Relaxed structures: KTlBr2

In KTlBr2, every Br atom was replaced by Cl or I. Each began in the structure of KTlBr2, and the atoms and the lattice relaxed within its symmetry.

KTlBr2 (P-3m1), relaxed in PBEsol (Quantum ESPRESSO):
{"group": "P-3m1", "cell": {"a": 4.521, "c": 7.939}, "sites": [["Br", "2d", "1/3", "2/3", 0.7464], ["K", "1b", 0, 0, 0.5], ["Tl", "1a", 0, 0, 0]]}

KTlBr2 (P-3m1), relaxed in PBE (VASP):
{"group": "P-3m1", "cell": {"a": 4.667, "c": 8.149}, "sites": [["Br", "2d", "1/3", "2/3", 0.7455], ["K", "1b", 0, 0, 0.5], ["Tl", "1a", 0, 0, 0]]}

KTlBr2 (P-3m1), relaxed in r2SCAN (VASP):
{"group": "P-3m1", "cell": {"a": 4.586, "c": 8.07}, "sites": [["Br", "2d", "1/3", "2/3", 0.7441], ["K", "1b", 0, 0, 0.5], ["Tl", "1a", 0, 0, 0]]}

KTlCl2 (P-3m1), relaxed in PBEsol (Quantum ESPRESSO):
{"group": "P-3m1", "cell": {"a": 4.322, "c": 7.644}, "sites": [["Cl", "2d", "1/3", "2/3", 0.7429], ["K", "1b", 0, 0, 0.5], ["Tl", "1a", 0, 0, 0]]}

KTlCl2 (P-3m1), relaxed in r2SCAN (VASP):
{"group": "P-3m1", "cell": {"a": 4.373, "c": 7.76}, "sites": [["Cl", "2d", "1/3", "2/3", 0.7408], ["K", "1b", 0, 0, 0.5], ["Tl", "1a", 0, 0, 0]]}

KTlCl2 (P-3m1), relaxed in PBE (SIESTA):
{"group": "P-3m1", "cell": {"a": 4.405, "c": 7.76}, "sites": [["Cl", "2d", "1/3", "2/3", 0.7418], ["K", "1b", 0, 0, 0.5], ["Tl", "1a", 0, 0, 0]]}

KTlI2 (P-3m1), relaxed in PBEsol (Quantum ESPRESSO):
{"group": "P-3m1", "cell": {"a": 4.809, "c": 8.369}, "sites": [["I", "2d", "1/3", "2/3", 0.7524], ["K", "1b", 0, 0, 0.5], ["Tl", "1a", 0, 0, 0]]}

KTlI2 (P-3m1), relaxed in PBE (VASP):
{"group": "P-3m1", "cell": {"a": 4.972, "c": 8.61}, "sites": [["I", "2d", "1/3", "2/3", 0.7503], ["K", "1b", 0, 0, 0.5], ["Tl", "1a", 0, 0, 0]]}

KTlI2 (P-3m1), relaxed in r2SCAN (VASP):
{"group": "P-3m1", "cell": {"a": 4.907, "c": 8.531}, "sites": [["I", "2d", "1/3", "2/3", 0.7494], ["K", "1b", 0, 0, 0.5], ["Tl", "1a", 0, 0, 0]]}

KTlCl2 (P-3m1), held on the lattice of KTlBr2, relaxed in PBEsol (Quantum ESPRESSO):
{"group": "P-3m1", "cell": {"a": 4.517, "c": 7.933}, "sites": [["Cl", "2d", "1/3", "2/3", 0.7468], ["K", "1b", 0, 0, 0.5], ["Tl", "1a", 0, 0, 0]]}

KTlCl2 (P-3m1), held on the lattice of KTlBr2, relaxed in r2SCAN (VASP):
{"group": "P-3m1", "cell": {"a": 4.586, "c": 8.07}, "sites": [["Cl", "2d", "1/3", "2/3", 0.7442], ["K", "1b", 0, 0, 0.5], ["Tl", "1a", 0, 0, 0]]}

KTlCl2 (P-3m1), held on the lattice of KTlBr2, relaxed in PBE (SIESTA):
{"group": "P-3m1", "cell": {"a": 4.599, "c": 8.086}, "sites": [["Cl", "2d", "1/3", "2/3", 0.7451], ["K", "1b", 0, 0, 0.5], ["Tl", "1a", 0, 0, 0]]}
